Relaxed crystal structures

NaZr3Se6 (P-31m), relaxed in r2SCAN:
{"group": "P-31m", "cell": {"a": 6.559, "c": 7.333}, "sites": [["Na", "1b", 0, 0, 0.5], ["Zr", "1a", 0, 0, 0], ["Zr", "2c", "1/3", "2/3", 0], ["Se", "6k", 0.3348, 0, 0.2181]]}

NaZr2N2Cl2 (R-3m), relaxed in r2SCAN:
{"group": "R-3m", "cell": {"a": 3.702, "c": 30.386}, "sites": [["Na", "3a", 0, 0, 0], ["Zr", "6c", 0, 0, 0.205], ["N", "6c", 0, 0, 0.1344], ["Cl", "6c", 0, 0, 0.3893]]}

NaZr2CS2 (P-3m1), relaxed in r2SCAN:
{"group": "P-3m1", "cell": {"a": 3.509, "c": 9.632}, "sites": [["Na", "1b", 0, 0, 0.5], ["C", "1a", 0, 0, 0], ["Zr", "2d", "1/3", "2/3", 0.1316], ["S", "2d", "2/3", "1/3", 0.302]]}

CsZr3Se6 (P-31m), relaxed in r2SCAN:
{"group": "P-31m", "cell": {"a": 6.577, "c": 9.089}, "sites": [["Cs", "1b", 0, 0, 0.5], ["Zr", "1a", 0, 0, 0], ["Zr", "2c", "1/3", "2/3", 0], ["Se", "6k", 0.3344, 0, 0.1751]]}

TlZr2CSe2 (P-3m1), relaxed in r2SCAN:
{"group": "P-3m1", "cell": {"a": 3.55, "c": 11.399}, "sites": [["Tl", "1b", 0, 0, 0.5], ["C", "1a", 0, 0, 0], ["Zr", "2d", "1/3", "2/3", 0.1112], ["Se", "2d", "2/3", "1/3", 0.2654]]}

CsZr3Se6 (Cm), relaxed in r2SCAN:
{"group": "Cm", "cell": {"a": 6.578, "b": 11.396, "c": 9.292, "beta": 103.63}, "sites": [["Cs", "2a", 0.1667, 0, 0.5], ["Zr", "2a", -0.0007, 0, -0.0044], ["Zr", "4b", -0.001, 0.3335, -0.0036], ["Se", "2a", 0.392, 0, 0.1724], ["Se", "4b", 0.3908, 0.3329, 0.1723], ["Se", "2a", 0.6086, 0, 0.82], ["Se", "4b", 0.6062, 0.3324, 0.8201]]}

CsZr3Se6 (C2/m), relaxed in r2SCAN:
{"group": "C2/m", "cell": {"a": 6.579, "b": 11.398, "c": 9.251, "beta": 103.79}, "sites": [["Cs", "2d", 0, 0.5, 0.5], ["Zr", "2a", 0, 0, 0], ["Zr", "4g", 0, 0.3337, 0], ["Se", "4i", 0.7277, 0, 0.1771], ["Se", "8j", 0.725, 0.3325, 0.1768]]}
